Relaxed surfaces of MnAl16Zn8W6V (P2/m)

Miller indices refer to the conventional cell with roughly a = 4.9 Å, b = 5.3 Å, c = 18.1 Å, beta = 100.4°. A slab's termination, or an adsorbate's site, needn't be the most stable one. Unless it was free, the lattice is the bulk crystal's, which may come from another functional.

A (001) slab (16 Al, 1 Mn, 1 V, 6 W and 8 Zn atoms, net moment 3.3 μB), relaxed in RPBE with the first 16 atoms held:
32
Lattice="4.9606 0 0 0 5.3936 0 0 0 30.6869" pbc="T T F"
Zn 2.428 1.298 6.031
Zn 2.428 4.096 6.031
Al 4.831 2.697 6.05
Mn 4.923 0 6.189
Zn 1.413 0 8.341
Al 3.865 1.36 8.358
W 1.394 2.697 8.401
Al 3.865 4.034 8.358
W 2.851 0 10.63
Al 0.379 1.346 10.631
Al 0.379 4.048 10.631
Zn 2.875 2.697 10.657
Zn 4.324 0 12.922
Al 1.828 1.342 12.906
W 4.321 2.697 12.928
Al 1.828 4.052 12.906
V 0.798 0 15.175
Al 3.274 1.335 15.182
Al 0.788 2.697 15.175
Al 3.274 4.058 15.182
Zn 2.228 0 17.445
W 2.231 2.697 17.408
Al 4.723 1.343 17.456
Al 4.723 4.05 17.456
W 3.699 0 19.735
Al 1.203 1.343 19.741
Zn 3.653 2.697 19.685
Al 1.203 4.05 19.741
W 0.203 2.697 21.83
Al 2.712 1.401 21.998
Al 2.712 3.993 21.998
Zn 0.266 0 22.267

A (001) slab with H added as an adsorbate (32 Al, 1 H, 2 Mn, 2 V, 12 W and 16 Zn atoms, net moment 6.5 μB), relaxed in RPBE with the first 32 atoms held:
65
Lattice="4.9606 5.3936 0 -4.9606 5.3936 0 0 0 30.6869" pbc="T T F"
Zn -2.533 4.096 6.031
Zn 2.428 4.096 6.031
Zn -2.533 6.691 6.031
Zn 2.428 6.691 6.031
Al -0.13 2.697 6.05
Al -0.13 8.09 6.05
Mn -0.037 5.394 6.189
Mn 4.923 5.394 6.189
Zn -3.548 5.394 8.341
Zn 1.413 5.394 8.341
Al -1.095 1.36 8.358
W 1.394 2.697 8.401
Al -1.095 4.034 8.358
Al -1.095 6.753 8.358
W 1.394 8.09 8.401
Al -1.095 9.427 8.358
Al 0.379 1.346 10.631
Al 0.379 4.048 10.631
W -2.11 5.394 10.63
W 2.851 5.394 10.63
Al 0.379 6.74 10.631
Al 0.379 9.441 10.631
Zn -2.086 2.697 10.657
Zn -2.086 8.09 10.657
W -0.64 2.697 12.928
Al -3.133 4.052 12.906
Al 1.828 4.052 12.906
Zn -0.637 5.394 12.922
Zn 4.324 5.394 12.922
Al -3.133 6.735 12.906
Al 1.828 6.735 12.906
W -0.64 8.09 12.928
Al 0.788 2.697 15.178
Al -1.684 4.059 15.182
Al 3.275 4.059 15.18
V -4.159 5.393 15.172
V 0.802 5.394 15.172
Al -1.685 6.729 15.18
Al 3.277 6.728 15.182
Al 0.79 8.09 15.173
W 2.235 2.697 17.404
Zn -2.73 5.393 17.444
Zn 2.231 5.394 17.444
W 2.233 8.09 17.397
Al -0.233 1.347 17.462
Al -0.233 4.047 17.462
Al -0.234 6.735 17.451
Al -0.234 9.446 17.451
Zn -1.325 2.697 19.691
W -1.255 5.389 19.727
W 3.706 5.398 19.727
Al 1.201 6.74 19.735
Zn -1.302 8.09 19.672
Al 1.201 9.441 19.735
Al 1.21 1.333 19.753
Al 1.21 4.061 19.753
W 0.189 8.09 21.823
W 0.184 2.697 21.901
Al -2.264 3.994 22
Al 2.708 3.993 21.988
Al -2.253 6.794 21.988
Al 2.697 6.793 22
Zn -4.706 5.395 22.305
Zn 0.255 5.392 22.305
H 0.489 2.697 23.619

A (001) slab with H added as an adsorbate (32 Al, 1 H, 2 Mn, 2 V, 12 W and 16 Zn atoms, net moment 6.4 μB), relaxed in RPBE with the first 32 atoms held:
65
Lattice="4.9606 5.3936 0 -4.9606 5.3936 0 0 0 30.6869" pbc="T T F"
Zn -2.533 4.096 6.031
Zn 2.428 4.096 6.031
Zn -2.533 6.691 6.031
Zn 2.428 6.691 6.031
Al -0.13 2.697 6.05
Al -0.13 8.09 6.05
Mn -0.037 5.394 6.189
Mn 4.923 5.394 6.189
Zn -3.548 5.394 8.341
Zn 1.413 5.394 8.341
Al -1.095 1.36 8.358
W 1.394 2.697 8.401
Al -1.095 4.034 8.358
Al -1.095 6.753 8.358
W 1.394 8.09 8.401
Al -1.095 9.427 8.358
Al 0.379 1.346 10.631
Al 0.379 4.048 10.631
W -2.11 5.394 10.63
W 2.851 5.394 10.63
Al 0.379 6.74 10.631
Al 0.379 9.441 10.631
Zn -2.086 2.697 10.657
Zn -2.086 8.09 10.657
W -0.64 2.697 12.928
Al -3.133 4.052 12.906
Al 1.828 4.052 12.906
Zn -0.637 5.394 12.922
Zn 4.324 5.394 12.922
Al -3.133 6.735 12.906
Al 1.828 6.735 12.906
W -0.64 8.09 12.928
Al 0.793 2.697 15.173
Al -1.681 4.06 15.179
Al 3.279 4.06 15.179
V -4.156 5.394 15.179
V 0.805 5.394 15.179
Al -1.684 6.729 15.176
Al 3.28 6.729 15.18
Al 0.794 8.091 15.17
W 2.237 2.697 17.409
Zn -2.722 5.395 17.445
Zn 2.243 5.395 17.445
Al -0.234 6.735 17.44
W 2.239 8.092 17.405
Al -0.227 1.341 17.455
Al -0.228 4.05 17.452
Al -0.229 9.446 17.451
Al 1.212 1.343 19.743
Zn -1.286 2.703 19.677
Al 1.233 4.067 19.727
W -1.245 5.386 19.74
Al 1.199 6.746 19.706
Zn -1.296 8.094 19.672
Al 1.224 9.439 19.727
W 3.715 5.406 19.76
W 0.207 8.087 21.807
W 0.168 2.66 21.864
Al 2.652 6.791 21.949
Al -2.24 3.987 22.022
Al 2.698 3.994 21.998
Al -2.225 6.804 21.978
Zn -4.599 5.353 22.237
Zn 0.259 5.366 22.275
H -0.658 1.668 23.145
